Relaxed structures from a DFT study of these cases:
- an O vacancy with added Cl near the interface of amorphous SiO2 on amorphous InGaZnO4 (model 2)
- an O vacancy near the interface of amorphous SiO2 on amorphous InGaZnO4 (model 2)

They can include metastable forms and reference structures, such as a clean host or a free molecule. Learned potentials proposed many of the starting structures, and made any amorphous part.

A periodic cell (ClGa20In20O149Si35Zn20, net moment 1 μB), relaxed in r2SCAN:
245
Lattice="11 0 0 0 11 0 0 0 26.7144" pbc="T T T"
In 0.033 9.051 0.033
In 8.46 5.815 0.085
O 3.552 9.062 0.118
Zn 9.074 1.181 0.238
O 7.041 1.472 0.205
Zn 10.788 3.529 0.613
O 7.277 3.987 0.557
O 6.722 6.918 0.691
O 6.862 9.499 0.884
Zn 5.954 0.178 1.002
O 9.797 10.561 0.978
Ga 2.588 10.523 1.08
Zn 2.708 7.574 1.228
O 9.772 7.819 1.25
Zn 2.407 2.553 1.744
O 4.008 6.252 1.667
O 4.273 0.045 1.776
O 9.601 2.426 1.781
O 1.483 9.183 1.793
O 1.083 4.076 2.011
O 1.673 0.85 2.13
O 9.141 5.354 2.073
Zn 10.761 6.594 2.333
In 8.55 9.258 2.253
Zn 10.617 0.746 2.443
In 7.967 3.469 2.59
In 5.779 6.677 2.561
O 1.544 6.85 2.928
O 3.582 3.332 2.988
In 2.896 5.259 3.168
O 6.675 2.039 3.369
O 7.528 7.676 3.415
Ga 4.634 10.279 3.454
O 9.006 10.856 3.529
O 6.821 5.108 3.634
Ga 1.685 8.607 3.617
O 3.597 8.771 3.67
O 6.441 10.231 3.729
In 0.134 3.624 3.809
Ga 8.557 6.026 3.817
Zn 4.895 2.422 4.02
Zn 1.996 0.825 4.216
O 0.249 1.648 4.247
Ga 7.435 0.709 4.434
O 9.216 4.114 4.389
O 4.513 6.285 4.386
O 10.127 6.809 4.386
O 3.934 0.649 4.466
O 0.991 10.031 4.604
Zn 10.142 0.118 5.144
O 1.623 4.668 5.066
Zn 6.968 8.726 5.085
Ga 5.801 5.204 5.322
Ga 3.801 7.756 5.403
O 1.874 7.803 5.532
O 4.651 3.68 5.609
O 8.708 1.405 5.654
O 5.086 9.074 5.928
Ga 2.849 3.626 6.085
In 0.29 6.382 6.095
O 6.746 6.84 6.105
O 8.398 9.613 6.067
O 6.242 1.011 6.229
O 2.491 1.805 6.268
In 9.101 3.331 6.422
O 7.095 4.309 6.401
Ga 1.185 9.482 6.445
In 4.359 0.139 6.508
O 0.048 10.956 6.917
O 4.108 6.694 6.966
O 9.611 5.388 7.06
Zn 6.201 2.754 7.244
Zn 7.93 0.489 7.294
Ga 0.986 1.457 7.336
O 0.015 3.02 7.281
Ga 7.827 5.897 7.279
O 2.76 9.937 7.268
Zn 5.633 7.844 7.462
O 10.968 8.343 7.466
Ga 9.176 8.925 7.539
O 2.801 4.145 7.877
O 8.082 2.383 8.125
O 1.217 6.192 8.148
Ga 3.107 6.036 8.308
O 8.376 7.503 8.428
Zn 0.76 4.309 8.466
O 4.509 0.651 8.62
O 8.493 10.218 8.747
Zn 3.435 2.529 8.894
O 1.756 1.459 9.021
O 5.429 3.076 8.999
O 7.215 5.388 8.992
O 5.498 8.778 9.065
Ga 0.761 7.814 9.25
In 3.605 9.789 9.186
O 2.696 7.825 9.563
O 4.275 5.792 9.736
Ga 8.638 2.765 9.821
Ga 5.736 4.679 9.828
Ga 8.793 6.156 9.791
O 10.005 1.555 10.031
Zn 9.993 10.614 9.979
In 7.241 8.986 10.148
O 0.596 9.529 10.09
O 9.348 4.426 10.329
Ga 0.728 2.03 10.414
O 1.129 3.881 10.425
O 10.547 6.907 10.381
In 5.27 1.332 10.529
O 3.708 2.725 10.943
O 7.414 2.099 11.114
Ga 3.755 7.107 11.057
O 3.565 10.704 11.101
O 8.046 7.17 11.191
O 6.223 10.544 11.322
Zn 10.899 5.089 11.376
O 8.915 9.755 11.487
Ga 2.717 4.053 11.63
O 6.063 4.721 11.643
In 1.641 10.14 11.832
O 0.797 1.047 11.938
O 5.367 7.748 11.855
O 2.773 5.841 11.972
In 7.826 0.402 12.35
In 9.735 7.92 12.336
O 2.833 8.446 12.38
In 4.675 9.616 12.589
Zn 6.805 3.301 12.671
In 6.801 6.353 12.657
O 10.952 6.13 13.011
O 1.754 3.642 13.115
Zn 1.738 7.072 13.165
O 6.064 1.704 13.382
O 0.263 8.997 13.372
In 0.993 1.838 13.845
O 7.921 4.473 13.794
O 8.18 7.391 13.921
O 10.209 3.099 13.99
O 1.843 10.914 14.073
O 8.085 10.814 14.235
O 4.881 10.581 14.337
Cl 4.972 5.782 14.387
In 0.709 4.774 14.551
Si 5.232 1.107 14.655
Si 0.726 9.912 14.658
Si 8.96 3.742 14.786
O 3.873 2.026 14.906
O 1.752 6.515 15.167
O 10.547 10.902 15.19
Si 7.957 7.747 15.489
Si 8.987 10.515 15.497
O 1.486 3.047 15.601
O 3.719 8.17 15.619
O 6.367 8.114 15.667
O 8.204 2.734 15.774
O 9.84 4.808 15.829
Si 5.023 7.285 15.873
O 8.954 8.938 15.883
O 1.228 9.001 15.886
O 6.055 1.259 16.067
Si 3.016 2.761 16.064
Si 2.208 7.748 16.115
O 3.712 4.169 16.472
O 8.195 6.578 16.583
Si 7.493 1.603 16.698
O 8.474 0.327 16.787
Si 9.283 5.567 17.209
O 4.892 6.431 17.215
O 2.861 1.811 17.353
O 6.147 4.221 17.53
Si 4.679 4.85 17.56
O 2.313 7.452 17.685
O 10.415 6.315 18.09
O 7.408 2.135 18.227
O 8.627 4.492 18.193
O 0.579 0.788 18.37
Si 1.908 1.732 18.641
Si 7.27 3.7 18.573
O 4.041 4.639 19.006
O 1.402 3.184 19.162
Si 2.449 7.866 19.245
O 9.838 9.733 19.284
O 2.882 9.398 19.484
Si 10.767 0.054 19.578
O 2.873 1.041 19.743
Si 10.733 6.527 19.7
O 1.023 7.474 19.877
O 3.566 6.995 19.991
O 6.914 3.982 20.098
O 9.813 1.119 20.358
O 10.975 5.057 20.36
Si 3.764 5.451 20.378
O 9.57 7.388 20.44
Si 2.522 10.643 20.47
Si 1.154 3.948 20.58
Si 9.23 8.968 20.626
O 0.925 10.605 20.634
O 2.468 4.772 21.042
O 7.642 9.056 20.976
O 5.033 5.396 21.337
Si 6.349 4.489 21.524
O 0.898 2.795 21.69
Si 9.343 0.575 21.824
O 9.786 9.962 21.843
O 7.724 0.534 21.937
O 3.209 10.649 21.902
Si 7.192 10.006 22.246
O 5.888 3.165 22.315
O 7.427 5.402 22.255
O 5.602 9.866 22.319
O 10.021 1.494 22.958
Si 4.361 10.616 23.016
Si 0.458 2.24 23.147
O 8.827 7.413 23.332
O 9.707 5.023 23.373
O 4.889 1.056 23.516
Si 8.325 5.871 23.512
Si 5.33 2.591 23.695
O 7.819 9.716 23.718
O 1.393 1.203 23.995
O 3.985 3.362 24.222
O 0.53 3.48 24.161
O 1.021 5.997 24.276
O 3.777 9.831 24.285
Si 8.887 8.667 24.363
Si 10.849 4.894 24.483
O 6.495 2.816 24.805
O 3.313 7.28 24.841
O 10.324 9.185 24.805
O 7.632 5.615 24.916
Si 2.11 6.355 25.418
O 5.628 8.421 25.417
Si 4.025 8.65 25.352
Si 1.232 1.264 25.631
Si 3.494 3.51 25.753
O 8.195 8.167 25.768
O 2.766 4.932 25.966
O 10.293 4.902 26.024
O 10.82 1.852 26.163
O 2.418 2.333 26.242
O 1.554 10.803 26.241
Si 6.409 2.923 26.426
Si 6.773 8.277 26.524
O 1.343 7.162 26.587
O 4.793 3.173 26.71

A periodic cell (ClGa20In20O149Si35Zn20, charge +1), relaxed in r2SCAN:
245
Lattice="11 0 0 0 11 0 0 0 26.7144" pbc="T T T"
O 4.789 3.177 0.015
In 0.031 9.055 0.039
In 8.451 5.801 0.076
O 3.558 9.065 0.129
Zn 9.074 1.19 0.246
O 7.041 1.474 0.229
Zn 10.795 3.534 0.611
O 7.277 3.983 0.571
O 6.725 6.908 0.704
O 6.857 9.486 0.895
Zn 5.939 0.158 0.965
O 9.793 10.569 0.99
Ga 2.59 10.523 1.084
Zn 2.712 7.576 1.228
O 9.781 7.836 1.277
Zn 2.416 2.556 1.73
O 4.005 6.252 1.681
O 4.274 0.051 1.782
O 9.62 2.439 1.811
O 1.49 9.184 1.806
O 1.091 4.087 2.014
O 1.676 0.853 2.142
O 9.142 5.361 2.081
Zn 10.769 6.593 2.327
In 8.548 9.264 2.256
Zn 10.625 0.741 2.443
In 7.969 3.475 2.596
In 5.781 6.673 2.566
O 3.548 3.318 3.032
O 1.541 6.848 2.95
In 2.889 5.257 3.17
O 6.68 2.056 3.4
O 7.524 7.679 3.428
Ga 4.637 10.284 3.455
O 9.009 10.855 3.543
O 6.827 5.111 3.647
Ga 1.686 8.609 3.622
O 3.599 8.776 3.689
In 0.125 3.609 3.788
Ga 8.562 6.035 3.817
O 6.441 10.234 3.75
Zn 4.896 2.424 4.03
Zn 2.003 0.823 4.206
O 0.259 1.647 4.272
Ga 7.444 0.709 4.433
O 9.226 4.117 4.403
O 4.514 6.282 4.395
O 10.124 6.813 4.408
O 3.934 0.648 4.477
O 0.996 10.028 4.617
Zn 10.152 0.122 5.149
O 1.604 4.661 5.084
Zn 6.964 8.727 5.092
Ga 5.804 5.201 5.328
Ga 3.801 7.755 5.408
O 4.652 3.682 5.626
O 1.872 7.799 5.553
O 8.707 1.398 5.666
O 5.084 9.071 5.947
Ga 2.847 3.624 6.086
In 0.294 6.371 6.096
O 6.748 6.835 6.12
O 8.387 9.61 6.09
O 6.235 1.01 6.255
O 2.505 1.803 6.298
In 9.103 3.325 6.424
O 7.099 4.303 6.409
In 4.356 0.136 6.514
Ga 1.185 9.476 6.453
O 0.046 10.948 6.929
O 4.105 6.691 6.971
O 9.617 5.385 7.081
Zn 7.926 0.476 7.296
Ga 0.987 1.449 7.341
Zn 6.202 2.752 7.252
O 0.005 3.006 7.305
Ga 7.831 5.888 7.284
O 2.756 9.94 7.281
Zn 5.632 7.835 7.467
O 10.966 8.34 7.485
Ga 9.174 8.917 7.55
O 2.797 4.14 7.882
O 8.084 2.375 8.133
O 1.216 6.187 8.157
Ga 3.106 6.027 8.306
O 8.373 7.499 8.446
Zn 0.759 4.303 8.47
O 4.505 0.644 8.637
O 8.488 10.209 8.761
Zn 3.425 2.518 8.891
O 1.744 1.449 9.034
O 5.425 3.065 9.01
O 7.22 5.375 8.997
O 5.498 8.766 9.072
In 3.609 9.781 9.189
Ga 0.758 7.807 9.256
O 2.693 7.828 9.567
O 4.28 5.794 9.729
Ga 8.632 2.76 9.825
Ga 5.734 4.674 9.828
Ga 8.795 6.144 9.797
Zn 9.989 10.603 9.985
O 9.986 1.541 10.075
O 0.585 9.517 10.11
In 7.239 8.966 10.151
O 9.347 4.415 10.34
Ga 0.716 2.023 10.423
O 1.122 3.872 10.428
O 10.545 6.898 10.387
In 5.257 1.329 10.54
O 3.703 2.715 10.945
O 7.397 2.092 11.11
Ga 3.756 7.098 11.055
O 3.562 10.691 11.104
O 8.046 7.157 11.195
O 6.21 10.538 11.306
Zn 10.898 5.073 11.392
O 8.893 9.741 11.487
Ga 2.71 4.039 11.637
O 6.06 4.716 11.639
O 5.373 7.746 11.844
In 1.64 10.136 11.841
O 0.802 1.043 11.946
O 2.773 5.829 11.96
In 7.805 0.397 12.329
In 9.732 7.907 12.341
O 2.832 8.43 12.374
In 4.667 9.6 12.591
Zn 6.789 3.299 12.683
In 6.803 6.339 12.665
O 10.952 6.129 13.012
O 1.739 3.636 13.115
Zn 1.749 7.051 13.169
O 6.025 1.696 13.346
O 0.249 9.001 13.352
O 7.924 4.479 13.769
In 0.991 1.825 13.859
O 8.18 7.398 13.907
O 10.207 3.103 13.987
O 1.855 10.89 14.052
O 8.121 10.892 14.213
O 4.899 10.567 14.327
Cl 4.973 5.782 14.372
Si 5.222 1.101 14.644
In 0.706 4.764 14.567
Si 0.728 9.902 14.646
Si 8.957 3.754 14.778
O 3.856 2.003 14.903
O 1.758 6.5 15.159
O 10.57 10.919 15.174
Si 7.958 7.763 15.477
Si 9.003 10.549 15.478
O 1.484 3.034 15.599
O 6.364 8.117 15.646
O 3.714 8.165 15.6
O 8.184 2.754 15.756
O 9.834 4.821 15.818
O 8.951 8.968 15.836
Si 5.022 7.289 15.866
O 1.216 8.98 15.865
O 6.059 1.262 16.042
Si 3.015 2.75 16.071
Si 2.207 7.738 16.112
O 3.715 4.162 16.456
O 8.208 6.603 16.573
Si 7.49 1.617 16.687
O 8.485 0.35 16.768
Si 9.282 5.579 17.208
O 4.887 6.428 17.2
O 2.857 1.809 17.361
O 6.14 4.224 17.529
Si 4.671 4.848 17.555
O 2.315 7.455 17.679
O 10.417 6.317 18.088
O 7.404 2.141 18.215
O 8.617 4.501 18.178
O 0.577 0.786 18.378
Si 7.265 3.705 18.572
Si 1.905 1.729 18.654
O 4.023 4.641 18.994
O 1.399 3.183 19.17
Si 2.45 7.868 19.245
O 9.833 9.736 19.291
O 2.881 9.4 19.481
Si 10.765 0.053 19.589
Si 10.733 6.528 19.703
O 2.873 1.04 19.753
O 1.025 7.472 19.872
O 3.57 6.996 19.983
O 6.918 3.976 20.099
O 9.814 1.119 20.371
O 10.971 5.058 20.36
Si 3.76 5.452 20.373
O 9.57 7.388 20.442
Si 2.522 10.639 20.476
Si 1.151 3.95 20.585
Si 9.229 8.968 20.634
O 0.925 10.601 20.641
O 2.465 4.778 21.043
O 7.641 9.053 20.989
O 5.033 5.389 21.324
Si 6.351 4.489 21.523
O 0.898 2.803 21.702
Si 9.345 0.573 21.836
O 9.787 9.959 21.853
O 3.207 10.639 21.909
O 7.726 0.531 21.956
O 5.894 3.171 22.327
O 7.426 5.409 22.25
O 5.603 9.864 22.333
Si 7.192 10.003 22.259
O 10.026 1.491 22.971
Si 4.36 10.616 23.022
Si 0.458 2.242 23.156
O 8.835 7.406 23.346
O 9.7 5.011 23.381
O 4.882 1.059 23.519
Si 8.321 5.866 23.512
Si 5.33 2.591 23.701
O 7.816 9.706 23.733
O 1.396 1.207 24.009
O 3.986 3.366 24.234
O 0.529 3.478 24.179
O 1.012 6 24.289
O 3.781 9.837 24.3
Si 8.888 8.661 24.372
Si 10.844 4.892 24.488
O 6.49 2.806 24.821
O 10.321 9.188 24.82
O 7.619 5.607 24.914
O 3.304 7.283 24.856
Si 2.103 6.356 25.427
O 5.627 8.411 25.429
Si 4.025 8.651 25.358
Si 1.231 1.266 25.641
Si 3.494 3.515 25.762
O 8.201 8.152 25.783
O 2.76 4.934 25.981
O 10.288 4.904 26.034
O 10.822 1.854 26.183
O 2.418 2.336 26.262
O 1.55 10.806 26.255
Si 6.404 2.921 26.437
Si 6.775 8.265 26.53
O 1.338 7.159 26.604

A periodic cell (ClGa20In20O149Si35Zn20, charge +1), relaxed in HSE06:
245
Lattice="11 0 0 0 11 0 0 0 26.7144" pbc="T T T"
In 8.393 5.7 0.028
In 0.04 9.064 0.044
O 3.571 9.076 0.095
Zn 9.058 1.176 0.209
O 7.005 1.424 0.193
Zn 10.776 3.525 0.608
O 7.257 3.922 0.556
O 6.74 6.865 0.694
Zn 5.922 0.081 0.91
O 6.877 9.435 0.894
O 9.796 10.579 0.975
Ga 2.597 10.535 1.07
Zn 2.736 7.589 1.206
O 9.842 7.891 1.33
Zn 2.4 2.591 1.726
O 4.035 6.284 1.703
O 4.281 0.025 1.78
O 9.575 2.422 1.76
O 1.524 9.19 1.794
O 1.053 4.091 2.022
O 9.118 5.365 2.036
O 1.688 0.871 2.12
Zn 10.794 6.568 2.295
In 8.576 9.269 2.252
Zn 10.617 0.771 2.415
In 7.98 3.47 2.597
In 5.812 6.679 2.568
O 1.565 6.852 2.943
O 3.536 3.353 3.028
In 2.925 5.293 3.184
O 6.684 2.082 3.417
O 7.534 7.688 3.421
Ga 4.635 10.298 3.465
O 9.002 10.858 3.534
O 6.844 5.124 3.644
Ga 1.699 8.611 3.61
O 3.6 8.793 3.712
In 0.161 3.632 3.827
Ga 8.576 6.039 3.779
O 6.432 10.249 3.768
Zn 4.886 2.444 4.025
Zn 1.997 0.808 4.173
O 0.264 1.66 4.241
Ga 7.448 0.719 4.415
O 9.242 4.099 4.371
O 4.531 6.303 4.402
O 10.145 6.772 4.383
O 3.929 0.661 4.48
O 1.003 10.024 4.603
Zn 10.154 0.146 5.133
O 1.617 4.678 5.092
Zn 6.965 8.738 5.094
Ga 5.824 5.216 5.323
Ga 3.802 7.771 5.415
O 4.655 3.717 5.614
O 1.866 7.807 5.555
O 8.695 1.405 5.658
O 5.083 9.084 5.96
Ga 2.861 3.648 6.091
In 0.292 6.389 6.091
O 6.742 6.835 6.129
O 8.385 9.616 6.102
O 6.22 1.023 6.278
O 2.518 1.835 6.307
In 9.098 3.331 6.407
O 7.112 4.309 6.404
Ga 1.193 9.49 6.444
In 4.354 0.149 6.514
O 0.067 10.968 6.899
O 9.618 5.389 7.035
O 4.082 6.724 6.983
Zn 7.92 0.476 7.285
Ga 0.99 1.471 7.323
Zn 6.22 2.765 7.264
O 0 3.021 7.277
Ga 7.842 5.893 7.279
O 2.762 9.957 7.282
Zn 5.625 7.84 7.473
O 10.968 8.364 7.487
Ga 9.174 8.92 7.555
O 2.796 4.166 7.884
O 8.095 2.384 8.134
O 1.2 6.2 8.161
Ga 3.088 6.05 8.311
O 8.389 7.488 8.426
Zn 0.761 4.305 8.459
O 4.493 0.656 8.646
O 8.479 10.202 8.766
Zn 3.411 2.533 8.892
O 1.722 1.484 9.022
O 5.424 3.086 9.017
O 7.196 5.403 8.987
O 5.501 8.782 9.079
In 3.616 9.786 9.183
Ga 0.731 7.817 9.262
O 2.668 7.847 9.574
O 4.266 5.818 9.731
Ga 8.617 2.763 9.834
Ga 5.72 4.698 9.829
Ga 8.76 6.163 9.806
Zn 9.947 10.62 10.023
O 9.974 1.557 10.09
O 0.531 9.511 10.132
In 7.222 9.013 10.157
O 9.308 4.431 10.339
Ga 0.704 2.027 10.423
O 1.101 3.876 10.431
O 10.514 6.909 10.397
In 5.258 1.357 10.516
O 3.708 2.732 10.944
O 7.38 2.086 11.116
Ga 3.718 7.109 11.059
O 3.517 10.671 11.09
O 8.011 7.197 11.187
O 6.162 10.565 11.308
Zn 10.865 5.079 11.387
O 8.834 9.761 11.509
Ga 2.687 4.035 11.637
O 6.08 4.739 11.637
In 1.605 10.128 11.832
O 0.814 1.048 11.94
O 5.319 7.767 11.862
O 2.764 5.822 11.96
In 9.702 7.917 12.342
In 7.733 0.399 12.372
O 2.79 8.433 12.38
In 6.753 6.387 12.645
In 4.611 9.618 12.582
Zn 6.799 3.318 12.69
O 10.933 6.126 13.017
O 1.722 3.632 13.112
Zn 1.729 7.033 13.168
O 0.204 9.015 13.345
O 6.048 1.705 13.378
O 7.936 4.438 13.807
In 0.993 1.822 13.853
O 8.151 7.381 13.897
O 10.219 3.077 14.011
O 1.821 10.888 14.047
O 8.139 10.891 14.228
O 4.91 10.568 14.308
Cl 4.996 5.758 14.388
In 0.693 4.749 14.566
Si 0.707 9.891 14.644
Si 5.233 1.093 14.658
Si 8.964 3.712 14.804
O 3.87 1.991 14.913
O 1.756 6.474 15.152
O 10.562 10.889 15.22
Si 7.953 7.734 15.473
Si 8.996 10.522 15.498
O 1.501 3.026 15.584
O 3.72 8.129 15.595
O 6.366 8.091 15.662
O 8.213 2.701 15.785
O 9.843 4.783 15.836
O 8.943 8.937 15.824
O 1.227 8.952 15.833
Si 5.027 7.261 15.876
O 6.062 1.236 16.058
Si 3.021 2.739 16.072
Si 2.21 7.712 16.095
O 3.723 4.145 16.46
O 8.22 6.574 16.558
Si 7.492 1.579 16.707
O 8.463 0.297 16.796
Si 9.283 5.553 17.21
O 4.895 6.402 17.207
O 2.858 1.8 17.36
O 6.143 4.194 17.525
Si 4.68 4.824 17.558
O 2.314 7.436 17.662
O 10.41 6.296 18.09
O 7.404 2.116 18.229
O 8.612 4.482 18.18
O 0.589 0.776 18.379
Si 7.266 3.682 18.57
Si 1.917 1.713 18.655
O 4.037 4.623 18.998
O 1.416 3.164 19.177
Si 2.456 7.849 19.223
O 9.848 9.725 19.282
O 2.888 9.38 19.45
Si 10.781 0.037 19.584
O 2.888 1.015 19.742
Si 10.742 6.513 19.696
O 1.036 7.454 19.852
O 3.575 6.982 19.964
O 6.911 3.963 20.089
O 9.833 1.103 20.364
O 10.988 5.046 20.352
Si 3.77 5.444 20.367
O 9.592 7.382 20.438
Si 2.537 10.61 20.453
Si 1.166 3.942 20.583
Si 9.249 8.958 20.623
O 0.942 10.578 20.627
O 2.478 4.771 21.038
O 7.665 9.041 20.977
O 5.04 5.394 21.319
Si 6.357 4.492 21.508
O 0.908 2.804 21.703
Si 9.363 0.559 21.826
O 9.804 9.949 21.84
O 3.228 10.585 21.881
O 7.749 0.513 21.951
O 7.444 5.415 22.209
Si 7.222 9.985 22.249
O 5.905 3.183 22.322
O 5.635 9.852 22.313
O 10.037 1.482 22.957
Si 4.383 10.597 22.987
Si 0.462 2.24 23.149
O 8.85 7.389 23.342
O 9.7 5.002 23.371
O 4.877 1.056 23.457
Si 8.323 5.856 23.484
Si 5.325 2.579 23.674
O 7.837 9.684 23.725
O 1.398 1.21 24.001
O 3.983 3.347 24.212
O 0.521 3.474 24.171
O 1.009 5.99 24.288
O 3.829 9.829 24.278
Si 8.901 8.637 24.372
Si 10.839 4.886 24.479
O 6.474 2.771 24.805
O 3.304 7.287 24.826
O 10.325 9.165 24.832
O 7.593 5.582 24.865
Si 4.043 8.641 25.336
Si 2.112 6.356 25.409
O 5.639 8.375 25.435
Si 1.23 1.275 25.63
Si 3.492 3.511 25.735
O 8.215 8.112 25.776
O 2.788 4.941 25.952
O 10.267 4.896 26.017
O 10.82 1.852 26.166
O 2.405 2.355 26.245
O 1.559 10.82 26.246
Si 6.379 2.87 26.419
Si 6.794 8.221 26.524
O 1.36 7.155 26.591
O 4.775 3.155 26.705

A periodic cell (Ga20In20O150Si35Zn20), relaxed in r2SCAN:
245
Lattice="11 0 0 0 11 0 0 0 26.7144" pbc="T T T"
O 4.747 3.193 0.006
In 10.987 9.041 0.049
In 8.438 5.831 0.128
O 3.505 9.062 0.12
Zn 9.029 1.171 0.244
O 6.991 1.487 0.194
Zn 10.741 3.519 0.624
O 7.231 3.996 0.585
O 6.706 6.938 0.73
O 6.793 9.508 0.908
Zn 5.899 0.198 0.99
O 9.743 10.548 0.996
Ga 2.543 10.516 1.09
Zn 2.674 7.566 1.229
O 9.718 7.798 1.264
Zn 2.364 2.537 1.744
O 3.969 6.24 1.677
O 4.23 0.037 1.79
O 9.557 2.411 1.8
O 1.437 9.174 1.803
O 1.038 4.064 2.028
O 9.108 5.334 2.108
O 1.629 0.836 2.154
In 8.487 9.243 2.263
Zn 10.719 6.583 2.354
Zn 10.57 0.725 2.458
In 7.918 3.449 2.604
In 5.742 6.652 2.576
O 1.505 6.836 2.935
O 3.534 3.314 2.997
In 2.85 5.241 3.172
O 6.628 2.017 3.388
O 7.488 7.652 3.445
Ga 4.592 10.26 3.461
Ga 1.636 8.593 3.624
O 8.958 10.823 3.552
O 6.781 5.085 3.656
O 3.546 8.755 3.676
In 0.082 3.598 3.813
Ga 8.517 5.999 3.846
O 6.396 10.206 3.752
Zn 4.844 2.403 4.033
Zn 1.948 0.807 4.238
O 0.196 1.626 4.264
O 9.17 4.078 4.407
O 4.474 6.263 4.389
O 10.092 6.777 4.405
O 3.889 0.626 4.481
Ga 7.385 0.685 4.456
O 0.944 10.007 4.621
O 1.569 4.641 5.079
Zn 6.925 8.7 5.107
Zn 10.098 0.086 5.161
Ga 5.755 5.175 5.346
Ga 3.746 7.731 5.402
O 1.817 7.776 5.544
O 4.591 3.66 5.615
O 8.662 1.362 5.675
O 5.037 9.039 5.923
Ga 2.793 3.6 6.102
In 0.242 6.352 6.12
O 6.707 6.792 6.138
O 8.349 9.562 6.114
O 6.2 0.973 6.246
O 2.433 1.778 6.281
In 9.058 3.288 6.436
O 7.048 4.265 6.416
In 4.319 0.099 6.516
Ga 1.126 9.449 6.466
O 0.001 10.925 6.931
O 9.566 5.347 7.041
O 4.045 6.659 6.951
Zn 7.893 0.424 7.323
Zn 6.174 2.711 7.267
O 10.966 2.988 7.309
Ga 7.791 5.846 7.319
O 2.713 9.903 7.27
Ga 0.935 1.424 7.363
Zn 5.58 7.796 7.455
O 10.906 8.303 7.486
Ga 9.1 8.864 7.6
O 2.75 4.113 7.893
O 8.05 2.326 8.134
O 1.158 6.144 8.16
Ga 3.057 6.007 8.308
Zn 0.706 4.262 8.519
O 8.331 7.421 8.478
O 4.45 0.633 8.614
O 8.409 10.148 8.794
Zn 3.376 2.49 8.906
O 1.699 1.42 9.046
O 5.38 3.05 9.002
O 7.224 5.272 9.022
O 5.475 8.804 8.999
In 3.57 9.751 9.181
Ga 0.702 7.764 9.271
O 2.644 7.782 9.542
O 4.292 5.798 9.679
Ga 8.613 2.719 9.828
Ga 5.71 4.642 9.863
Ga 8.751 6.085 9.866
Zn 9.881 10.542 10.044
O 9.958 1.486 10.06
O 0.509 9.477 10.095
O 9.382 4.357 10.319
In 7.112 8.856 10.26
O 10.51 6.853 10.42
In 5.267 1.322 10.496
Ga 0.677 1.975 10.457
O 1.115 3.82 10.458
O 3.687 2.648 10.941
Ga 3.756 7.068 11.029
O 7.36 2.078 11.088
O 3.494 10.636 11.083
O 8.002 7.057 11.27
O 6.14 10.545 11.298
Zn 10.899 5.032 11.43
O 8.789 9.666 11.53
Ga 2.727 3.975 11.666
O 6.006 4.706 11.664
O 5.386 7.808 11.687
In 1.582 10.074 11.812
O 2.827 5.763 11.946
O 0.745 0.993 11.977
In 7.722 0.367 12.348
O 2.808 8.356 12.339
In 9.707 7.844 12.403
In 4.583 9.565 12.597
Zn 6.807 3.318 12.687
In 6.694 6.332 12.795
O 0.017 6.082 13.043
O 1.766 3.555 13.134
Zn 1.839 6.942 13.204
O 0.228 9.019 13.342
O 6.088 1.703 13.374
O 8.009 4.496 13.696
In 1.013 1.741 13.899
O 8.236 7.435 13.932
O 1.998 10.79 13.962
O 10.268 3.096 14.082
O 8.494 0.32 14.156
O 5.359 6.302 14.307
O 5.163 10.48 14.275
In 0.775 4.702 14.611
Si 0.857 9.848 14.616
Si 5.335 1.024 14.657
Si 8.99 3.806 14.774
O 3.9 1.785 14.927
O 1.872 6.414 15.186
O 10.825 10.977 15.218
Si 9.21 10.726 15.429
Si 8.023 7.908 15.475
O 3.822 8.139 15.45
O 1.595 2.963 15.61
Si 5.194 7.256 15.565
O 6.465 8.267 15.714
O 9.032 9.146 15.694
O 8.123 2.909 15.776
O 9.862 4.882 15.811
O 1.323 8.896 15.811
Si 3.142 2.684 16.04
O 6.18 1.194 16.051
Si 2.383 7.699 16.06
O 3.982 4.052 16.228
O 8.37 6.796 16.604
O 8.702 0.507 16.736
Si 7.587 1.675 16.677
O 5.031 6.385 16.925
Si 9.335 5.662 17.196
O 2.982 1.88 17.425
Si 4.695 4.894 17.407
O 2.509 7.511 17.648
O 6.058 4.229 17.897
O 8.605 4.603 18.142
O 10.513 6.307 18.096
O 7.498 2.168 18.211
O 0.659 0.797 18.348
Si 1.963 1.77 18.658
Si 7.362 3.708 18.662
O 3.69 4.875 18.665
O 1.384 3.192 19.178
Si 2.555 7.93 19.208
O 9.865 9.769 19.257
Si 10.821 0.073 19.546
O 2.974 9.466 19.461
Si 10.83 6.58 19.689
O 2.899 1.101 19.799
O 1.099 7.563 19.791
O 3.614 7.064 20.048
Si 3.785 5.471 20.165
O 9.878 1.15 20.327
O 7.301 3.813 20.26
O 0.097 5.141 20.407
O 9.656 7.428 20.436
Si 2.564 10.672 20.469
Si 1.234 3.984 20.59
Si 9.274 8.999 20.604
O 0.964 10.597 20.606
O 5.211 5.265 20.831
O 2.612 4.737 20.995
O 7.683 9.069 20.965
Si 6.427 4.442 21.463
O 0.957 2.861 21.729
Si 9.375 0.608 21.781
O 9.818 9.998 21.823
O 7.755 0.56 21.891
O 3.217 10.656 21.92
Si 7.221 10.036 22.216
O 5.796 3.224 22.311
O 7.29 5.459 22.339
O 5.63 9.903 22.306
O 10.036 1.529 22.926
Si 4.382 10.632 23.016
Si 0.463 2.275 23.15
O 9.611 5.01 23.415
O 8.787 7.422 23.369
O 4.894 1.075 23.527
Si 8.249 5.894 23.559
Si 5.285 2.625 23.694
O 7.833 9.758 23.701
O 1.38 1.233 24.017
O 3.924 3.359 24.235
O 0.479 3.495 24.193
O 0.94 6.015 24.29
O 3.802 9.847 24.292
Si 8.86 8.692 24.375
Si 10.778 4.9 24.501
O 6.449 2.874 24.806
O 3.241 7.302 24.832
O 10.306 9.186 24.822
O 7.58 5.666 24.981
Si 2.047 6.367 25.415
O 5.58 8.38 25.44
Si 3.985 8.653 25.352
Si 1.193 1.273 25.646
Si 3.444 3.524 25.765
O 8.155 8.233 25.789
O 2.715 4.949 25.964
O 10.247 4.904 26.055
O 10.775 1.846 26.182
O 2.369 2.351 26.277
O 1.517 10.813 26.256
Si 6.364 2.949 26.428
Si 6.732 8.286 26.541
O 1.295 7.163 26.603
